Relaxed surfaces of RbK3Si4 (P-43n)

Miller indices refer to the conventional cell with roughly a = 12.7 Å. A slab's termination, or an adsorbate's site, needn't be the most stable one. Unless it was free, the lattice is the bulk crystal's, which may come from another functional.

A (100) slab (24 K, 8 Rb and 32 Si atoms), relaxed in r2SCAN with the first 30 atoms held:
64
Lattice="12.7394 0 0 0 12.7394 0 0 0 29.9783" pbc="T T F"
K 10.983 0.832 12.193
K 1.757 11.908 12.193
Rb 8.541 4.199 12.292
Rb 4.199 8.541 12.292
Si 7.321 0.751 12.461
Si 5.419 11.988 12.461
Si 5.618 0.951 14.15
Si 7.121 11.788 14.15
Rb 2.171 2.171 14.32
Rb 10.569 10.569 14.32
K 5.538 4.613 14.418
K 7.202 8.127 14.418
K 11.908 4.297 14.734
K 0.832 8.442 14.734
Si 2.341 5.618 15.539
Si 10.399 7.121 15.539
Si 11.886 0.853 15.637
Si 0.853 11.886 15.637
K 8.442 1.757 15.659
Si 8.71 5.419 15.739
Si 4.029 7.321 15.739
K 4.297 10.983 15.659
Si 4.029 5.419 17.242
Si 8.71 7.321 17.242
Si 0.853 0.853 17.344
K 4.297 1.757 17.322
K 8.442 10.983 17.322
Si 11.886 11.886 17.344
Si 10.399 5.618 17.442
Si 2.341 7.121 17.442
Rb 4.299 4.459 7.905
Rb 8.44 8.28 7.905
K 1.895 0.506 8.402
K 10.844 12.234 8.402
K 10.706 5.226 8.614
K 2.033 7.513 8.614
Si 1.045 4.046 9.241
Si 11.694 8.694 9.241
Si 7.198 5.47 9.303
Si 5.541 7.269 9.303
Si 12.138 2.314 9.403
Si 0.601 10.426 9.403
Si 1.262 2.337 10.948
Si 11.477 10.403 10.948
Si 5.498 5.551 11.005
Si 7.241 7.189 11.005
K 4.786 2.25 11.105
Si 12.254 3.951 11.147
Si 0.485 8.788 11.147
K 7.954 10.489 11.105
K 2.15 5.613 11.988
K 10.59 7.126 11.988
K 0.903 4.286 18.165
K 11.836 8.453 18.165
K 7.077 4.532 18.361
K 5.663 8.208 18.361
Rb 10.539 1.844 18.812
Rb 2.2 10.895 18.812
Si 7.031 1.018 18.997
Si 5.709 11.721 18.997
Si 5.278 0.664 20.629
Si 7.461 12.075 20.629
K 7.525 2.066 22.205
K 5.214 10.673 22.205

A (100) slab (24 K, 8 Rb and 32 Si atoms), relaxed in r2SCAN:
64
Lattice="12.7394 0 0 0 12.7394 0 0 0 26.9509" pbc="T T F"
Si 5.526 0.644 7.795
Si 7.214 12.096 7.795
Rb 4.454 4.198 7.896
Rb 8.285 8.542 7.896
K 1.845 0.767 8.301
K 10.895 11.972 8.301
K 10.799 5.485 8.65
K 1.94 7.254 8.65
K 8.302 2.215 9.349
K 4.437 10.524 9.349
Si 0.904 3.982 9.381
Si 7.27 5.561 9.411
Si 5.469 7.178 9.411
Si 11.836 8.758 9.381
Si 11.916 2.317 9.537
Si 0.823 10.423 9.537
K 4.659 2.085 11.1
Si 1.031 2.3 11.103
Si 5.552 5.483 11.119
Si 7.187 7.257 11.119
Si 11.708 10.44 11.103
K 8.08 10.655 11.1
Si 12.087 3.998 11.262
Si 0.652 8.742 11.262
K 2.129 5.553 12.067
K 10.61 7.187 12.067
K 10.998 0.852 12.378
K 1.741 11.887 12.378
Rb 8.537 4.186 12.457
Rb 4.202 8.553 12.457
Si 7.33 0.742 12.627
Si 5.409 11.997 12.627
Si 5.628 0.96 14.323
Si 7.112 11.779 14.323
Rb 2.184 2.167 14.494
Rb 10.556 10.572 14.494
K 5.518 4.629 14.573
K 7.222 8.111 14.573
K 11.923 4.24 14.884
K 0.817 8.499 14.884
Si 2.372 5.718 15.688
Si 10.367 7.022 15.688
Si 11.853 0.818 15.832
Si 8.67 5.339 15.848
Si 4.07 7.401 15.848
Si 0.887 11.922 15.832
K 8.454 1.71 15.851
K 4.285 11.029 15.851
Si 4.053 5.546 17.414
Si 8.687 7.193 17.414
Si 0.809 0.9 17.54
Si 11.931 11.839 17.54
K 4.155 1.933 17.602
Si 10.352 5.466 17.57
Si 2.388 7.273 17.57
K 8.585 10.807 17.602
K 0.884 4.43 18.301
K 11.855 8.31 18.301
K 7.137 4.525 18.65
K 5.603 8.214 18.65
Rb 10.567 1.916 19.055
Rb 2.172 10.824 19.055
Si 7.013 0.844 19.156
Si 5.726 11.895 19.156

A (110) slab (48 K, 16 Rb and 64 Si atoms), relaxed in r2SCAN with the first 80 atoms held:
128
Lattice="12.7394 0 0 0 18.0163 0 0 0 35.7468" pbc="T T F"
K 8.442 10.839 12.231
K 2.072 16.186 12.231
Si 11.988 2.328 12.559
Si 5.618 6.681 12.559
Si 7.223 0 12.783
Si 0.853 9.008 12.783
K 4.297 9.662 13.407
K 11.908 13.289 13.373
K 5.538 13.735 13.373
K 10.667 17.362 13.407
Si 0.751 0.982 13.905
Si 0.951 3.38 13.895
Si 7.321 5.628 13.895
Si 7.121 8.026 13.905
K 4.613 3.627 14.027
K 10.983 5.381 14.027
Rb 4.199 0 14.647
Rb 10.569 9.008 14.647
Si 8.71 13.371 14.877
Si 2.341 13.654 14.877
Si 11.788 2.318 14.957
Si 5.419 6.69 14.957
K 8.127 2.45 15.204
K 1.757 6.558 15.204
K 0.832 10.805 15.858
Si 4.029 12.308 15.94
Si 10.399 14.716 15.94
K 7.202 16.22 15.858
Si 10.399 12.308 16.222
Si 4.029 14.716 16.222
K 7.202 10.805 16.304
K 0.832 16.22 16.304
K 1.757 2.45 16.958
K 8.127 6.558 16.958
Si 5.419 2.318 17.205
Si 11.788 6.69 17.205
Si 2.341 13.371 17.285
Si 8.71 13.654 17.285
Rb 10.569 0 17.515
Rb 4.199 9.008 17.515
K 10.983 3.627 18.135
K 4.613 5.381 18.135
Si 7.121 0.982 18.257
Si 7.321 3.38 18.267
Si 0.951 5.628 18.267
Si 0.751 8.026 18.257
K 10.667 9.662 18.755
K 5.538 13.289 18.789
K 11.908 13.735 18.789
K 4.297 17.362 18.755
Si 0.853 0 19.379
Si 7.223 9.008 19.379
Si 5.618 2.328 19.603
Si 11.988 6.681 19.603
K 2.072 10.839 19.931
K 8.442 16.186 19.931
Si 11.886 1.206 20.585
Rb 2.171 3.07 20.585
Rb 8.541 5.938 20.585
Si 5.517 7.802 20.585
Si 5.517 10.215 20.585
Rb 8.541 12.078 20.585
Rb 2.171 14.946 20.585
Si 11.886 16.81 20.585
K 8.442 1.831 21.239
K 2.072 7.178 21.239
Si 11.988 11.336 21.568
Si 5.618 15.689 21.568
Si 0.853 0 21.792
Si 7.223 9.008 21.792
K 4.297 0.654 22.416
K 11.908 4.281 22.382
K 5.538 4.727 22.382
K 10.667 8.354 22.416
Si 0.751 9.991 22.913
Si 0.951 12.388 22.903
Si 7.321 14.636 22.903
Si 7.121 17.034 22.913
K 4.613 12.635 23.036
K 10.983 14.389 23.036
K 2.329 11.544 7.922
K 8.699 15.481 7.922
Si 5.664 11.463 8.105
Si 12.034 15.562 8.105
Rb 10.619 9.071 8.501
Rb 4.249 17.954 8.501
Si 7.298 10.154 9.231
Si 7.504 12.547 9.232
Si 1.134 14.477 9.232
Si 0.928 16.87 9.231
K 11.038 12.654 9.324
K 4.669 14.371 9.324
K 10.865 0.416 9.778
K 4.495 8.592 9.778
Si 0.874 9.081 10.35
Si 7.243 17.943 10.35
Si 5.764 11.511 10.56
Si 12.133 15.514 10.56
K 2.046 1.608 11.045
K 8.416 7.4 11.045
Si 5.499 1.146 11.514
Rb 8.289 3.138 11.47
Rb 1.92 5.87 11.47
Si 11.868 7.862 11.514
Si 11.91 10.266 11.611
Rb 2.193 12.106 11.646
Rb 8.563 14.918 11.646
Si 5.541 16.759 11.611
Rb 4.057 9.018 23.601
Rb 10.427 18.007 23.601
Si 8.648 4.147 23.754
Si 2.279 4.861 23.754
Si 11.847 11.324 24.025
Si 5.478 15.701 24.025
K 8.555 11.556 24.179
K 2.185 15.468 24.179
K 0.906 2.031 24.725
K 7.276 6.977 24.725
Si 3.901 3.489 24.889
Si 10.271 5.519 24.889
Si 10.333 3.092 25.077
Si 3.963 5.916 25.077
K 6.908 1.619 25.194
K 0.538 7.389 25.194
Si 8.61 4.346 26.182
Si 2.24 4.662 26.182
K 11.835 4.454 27.54
K 5.465 4.554 27.54

A (210) slab (48 K, 16 Rb and 64 Si atoms), relaxed in r2SCAN with the first 55 atoms held:
128
Lattice="12.7394 0 0 0 28.4862 0 0 0 28.5029" pbc="T T F"
Rb 4.199 15.214 11.879
Rb 4.199 24.667 12.007
Si 5.618 3.178 12.139
Si 10.399 21.127 12.19
Si 11.886 6.842 12.325
Si 0.751 14.047 12.273
Si 0.951 28.111 12.362
Si 4.029 21.038 12.458
K 7.202 22.58 12.588
K 4.613 28.304 12.566
Rb 2.171 8.61 12.914
Si 2.341 19.426 13.04
K 0.832 22.438 13.011
Si 11.788 26.768 13.034
K 10.983 1.481 13.121
Si 7.321 1.758 13.073
Si 0.853 5.316 13.088
K 8.442 7.227 13.143
Si 11.988 12.346 13.124
Si 8.71 19.694 13.13
K 10.667 15.442 13.262
K 8.127 26.815 13.31
Si 7.223 14.625 13.647
Si 7.121 4.029 13.841
Rb 8.541 11.331 13.821
K 4.297 5.739 13.887
Si 5.419 2.429 14.417
Si 5.517 13.099 14.41
K 5.538 18.873 14.441
K 1.757 2.226 14.609
K 11.908 19.296 14.582
Rb 10.569 23.76 14.728
K 2.072 12.3 14.833
K 2.072 16.187 14.75
Rb 10.569 4.726 14.856
K 11.908 9.19 15.001
K 1.757 26.261 14.975
K 5.538 9.614 15.142
Si 5.517 15.388 15.173
Si 5.419 26.057 15.167
K 4.297 22.747 15.697
Si 7.121 24.457 15.743
Rb 8.541 17.156 15.763
Si 7.223 13.862 15.936
K 8.127 1.671 16.273
K 10.667 13.044 16.322
K 8.442 21.259 16.441
Si 11.788 1.719 16.549
Si 8.71 8.792 16.454
Si 2.341 9.061 16.543
Si 11.988 16.141 16.46
Si 0.853 23.17 16.496
Si 7.321 26.729 16.51
K 10.983 27.005 16.463
K 0.832 6.048 16.573
Rb 8.332 22.821 7.916
Si 7.086 25.852 7.955
Si 5.436 24.329 8.788
Rb 10.596 6.677 9.039
K 2.277 27.337 9.16
K 2.251 9.316 9.295
K 2.332 23.401 9.327
Si 5.596 9.141 9.471
K 12.008 20.339 9.526
Si 5.48 26.635 9.532
K 5.537 20.96 9.572
Rb 8.515 28.352 9.722
K 4.487 5.871 10.112
Si 7.261 7.566 10.107
Si 7.164 25.102 10.305
K 8.654 12.996 10.463
Si 8.752 20.196 10.721
K 10.453 24.614 10.724
Si 12.022 27.529 10.732
Rb 1.948 2.733 10.848
Si 0.884 6.141 10.785
Si 7.453 9.841 10.847
Si 11.924 13.07 10.77
Si 2.361 20.352 10.82
K 8.426 4.246 10.909
K 11.007 9.894 11.015
K 0.745 17.25 11.042
K 7.265 17.42 11.355
Si 11.897 4.594 11.501
K 4.617 11.537 11.51
Si 4.049 18.794 11.477
Si 1.041 11.759 11.564
Si 0.744 25.785 11.639
Si 10.392 18.733 11.716
Si 5.743 8.426 11.816
Rb 2.192 19.876 16.575
K 7.034 6.026 16.732
K 4.446 0.146 16.893
Si 0.975 0.442 17.223
Si 11.925 21.566 17.179
Si 10.349 7.27 17.317
Si 4.071 7.576 17.282
Si 0.783 14.46 17.255
Si 5.581 25.333 17.442
Rb 4.073 13.363 17.679
Si 5.716 20.062 17.785
Si 0.787 2.749 17.858
Si 10.398 9.632 17.924
Si 1.047 16.722 18.022
Si 11.822 23.804 18.029
Si 3.966 9.864 18.106
K 7.309 11.13 18.124
K 4.648 16.97 18.098
K 0.68 11.263 18.614
K 11.051 18.581 18.559
Si 7.482 18.707 18.749
Si 2.348 8.232 18.834
Si 8.691 8.183 18.812
Si 11.949 15.371 18.799
Si 0.852 22.327 18.779
K 8.401 24.472 18.759
Si 12.115 1.043 18.894
K 10.749 3.972 18.944
Rb 1.538 25.964 19.025
Rb 3.278 4.55 19.084
K 8.67 15.559 19.151
K 4.439 22.699 19.395
Si 7.208 20.986 19.467
K 11.985 7.903 20.076
Si 5.612 19.358 20.139
K 5.642 8.146 20.156
K 2.273 19.265 20.212
Rb 10.511 21.762 20.462

A (211) slab (48 K, 16 Rb and 64 Si atoms), relaxed in r2SCAN with the first 42 atoms held:
128
Lattice="18.0163 0 0 0 22.0653 0 0 0 26.0649" pbc="T T F"
K 13.289 9.086 11.157
K 4.727 20.118 11.157
Si 14.716 6.119 11.407
Si 3.3 17.152 11.407
Si 12.308 5.888 11.57
Si 5.708 16.921 11.57
Si 2.318 7.724 11.974
Si 15.698 18.756 11.974
K 16.186 1.73 12.114
K 1.831 12.763 12.114
Si 9.008 10.54 12.192
Si 9.008 21.573 12.192
Rb 0 4.931 12.455
Rb 0 15.964 12.455
Rb 5.938 1.253 12.572
Rb 12.078 1.253 12.572
Rb 5.938 12.286 12.572
Rb 12.078 12.286 12.572
Si 0.982 9.566 12.756
Si 17.034 20.599 12.756
K 1.831 0.662 12.869
Si 3.38 9.689 12.914
K 16.186 11.695 12.869
Si 14.636 20.722 12.914
K 3.627 4.664 13.151
K 14.389 15.697 13.151
K 9.662 3.976 13.251
Si 6.69 5.888 13.272
K 8.354 15.008 13.251
Si 11.326 16.921 13.272
K 10.805 8.018 13.95
K 7.212 19.05 13.95
K 16.22 7.653 14.208
K 1.796 18.686 14.208
K 13.735 4.664 14.284
K 6.558 9.086 14.328
K 4.281 15.697 14.284
K 11.459 20.118 14.328
Si 13.654 9.689 14.616
Si 4.363 20.722 14.616
Si 6.681 4.046 14.82
Si 11.336 15.079 14.82
K 5.295 0.715 8.015
Si 2.441 2.464 8.026
K 12.721 11.748 8.015
Si 15.576 13.497 8.026
K 17.647 0.402 8.246
K 0.369 11.435 8.246
K 16.23 4.459 8.809
K 1.786 15.492 8.809
K 10.962 3.672 9.155
K 2.542 5.65 9.194
K 7.054 14.704 9.155
K 15.474 16.683 9.194
K 13.313 0.628 9.369
Si 13.359 5.981 9.38
K 4.703 11.661 9.369
Si 4.657 17.014 9.38
Si 2.45 0.662 9.64
Si 15.567 11.695 9.64
Si 7.85 10.645 10.021
Si 10.166 21.678 10.021
Si 1.115 2.639 10.068
Si 10.232 10.766 10.068
Si 16.902 13.671 10.068
Si 7.784 21.798 10.068
Si 3.504 2.719 10.229
Si 14.513 13.752 10.229
Rb 9.497 7.545 10.292
Rb 8.52 18.578 10.292
K 16.993 8.578 10.407
K 1.023 19.611 10.407
K 6.661 3.877 10.555
K 11.355 14.91 10.555
Si 2.277 9.771 10.711
Si 15.739 20.804 10.711
Si 13.702 4.023 10.844
Si 4.314 15.055 10.844
Si 9.065 1.56 10.913
Si 8.951 12.592 10.913
K 5.547 8.199 11.072
K 12.469 19.231 11.072
Si 1.388 3.216 15.217
Si 16.999 3.219 15.198
K 2.519 7.571 15.219
Si 16.628 14.249 15.217
Si 1.017 14.252 15.198
K 15.497 18.604 15.219
K 8.487 0.96 15.288
Si 8.003 6.032 15.279
K 9.529 11.993 15.288
Si 10.013 17.065 15.279
Si 5.609 6.103 15.451
Si 12.407 17.136 15.451
Si 11.46 2.538 15.682
Si 6.556 13.571 15.682
Si 0.177 5.208 15.858
Si 13.343 7.698 15.939
Si 17.84 16.241 15.858
Si 4.673 18.731 15.939
K 14.659 0.975 15.986
K 3.357 12.007 15.986
K 4.288 1.6 16.23
K 13.728 12.633 16.23
Si 12.142 9.718 16.519
Si 5.874 20.75 16.519
Rb 0.498 0.026 16.597
Rb 17.518 11.059 16.597
Si 11.613 0.474 16.914
Si 14.514 9.514 16.911
Si 6.403 11.506 16.914
Si 3.502 20.546 16.911
K 11.08 5.5 17.112
K 6.937 16.532 17.112
Si 0.141 3.279 17.303
Si 17.875 14.312 17.303
Si 10.228 2.255 17.751
Rb 2.97 4.942 17.839
Si 7.788 13.287 17.751
Rb 15.046 15.975 17.839
Si 12.578 2.5 17.856
K 7.605 4.112 17.877
Rb 15.26 5.114 17.927
Si 5.438 13.533 17.856
K 10.411 15.145 17.877
Rb 2.756 16.146 17.927
Rb 9.095 10.008 18.487
Rb 8.921 21.041 18.487
